Relaxed structures: P4/nmm BiOBr(001) on Fm-3m MgSe(100)

1 cell of BiOBr(001) on 1 of MgSe(100), with [010] along [011]; the film is strained by −1.8% and −1.8% in the plane and +3.0% along its normal. The learned potential PET-MAD placed the film on the substrate, for up to three pairs of terminations. DFT then relaxed up to 6 Å on each side of the interface, with the rest of the substrate held and the rest of the film rigid, and the same atoms of each slab alone.

The interface (6 Bi, 6 Br, 7 Mg, 6 O and 7 Se atoms), relaxed in r2SCAN+rVV10:
32
Lattice="3.8544 0 0 0 3.8544 0 0 0 56" pbc="T T F"
Se 1.933 1.92 7.152
Mg 0.005 3.851 7.365
Mg 1.928 1.928 9.889
Se 3.853 3.852 9.995
Mg 0 0 12.683
Se 1.927 1.927 12.683
Se 0 0 15.408
Mg 1.927 1.927 15.408
Mg 0 0 18.134
Se 1.927 1.927 18.134
Se 0.002 0.002 20.842
Mg 1.929 1.929 20.923
Mg 0.002 0.003 23.479
Se 1.93 1.93 23.668
Br 0.006 0.006 26.429
Bi 1.933 1.934 27.988
O 1.933 0.007 29.254
O 0.006 1.934 29.255
Bi 0.006 0.007 30.524
Br 1.933 1.934 32.113
Br 0.006 0.006 34.767
Bi 1.934 1.934 36.358
O 1.934 0.006 37.633
O 0.006 1.935 37.635
Bi 0.007 0.007 38.91
Br 1.933 1.934 40.503
Br 0.006 0.006 43.157
Bi 1.933 1.937 44.737
O 1.931 0.009 46.01
O 0.005 1.935 46.009
Bi 0.002 0.006 47.277
Br 1.931 1.935 48.9

The strained slab of P4/nmm BiOBr(001) alone (6 Bi, 6 Br and 6 O atoms), relaxed in r2SCAN+rVV10:
18
Lattice="3.8544 0 0 0 3.8544 0 0 0 35.84" pbc="T T F"
Br 0.011 0.009 6.65
Bi 1.936 1.934 8.267
O 1.938 0.008 9.535
O 0.009 1.935 9.534
Bi 0.011 0.008 10.803
Br 1.937 1.935 12.399
Br 0.01 0.007 15.052
Bi 1.938 1.935 16.644
O 1.938 0.007 17.919
O 0.009 1.936 17.921
Bi 0.011 0.008 19.196
Br 1.937 1.935 20.789
Br 0.01 0.007 23.442
Bi 1.937 1.938 25.022
O 1.935 0.01 26.295
O 0.009 1.936 26.294
Bi 0.006 0.007 27.563
Br 1.935 1.936 29.186
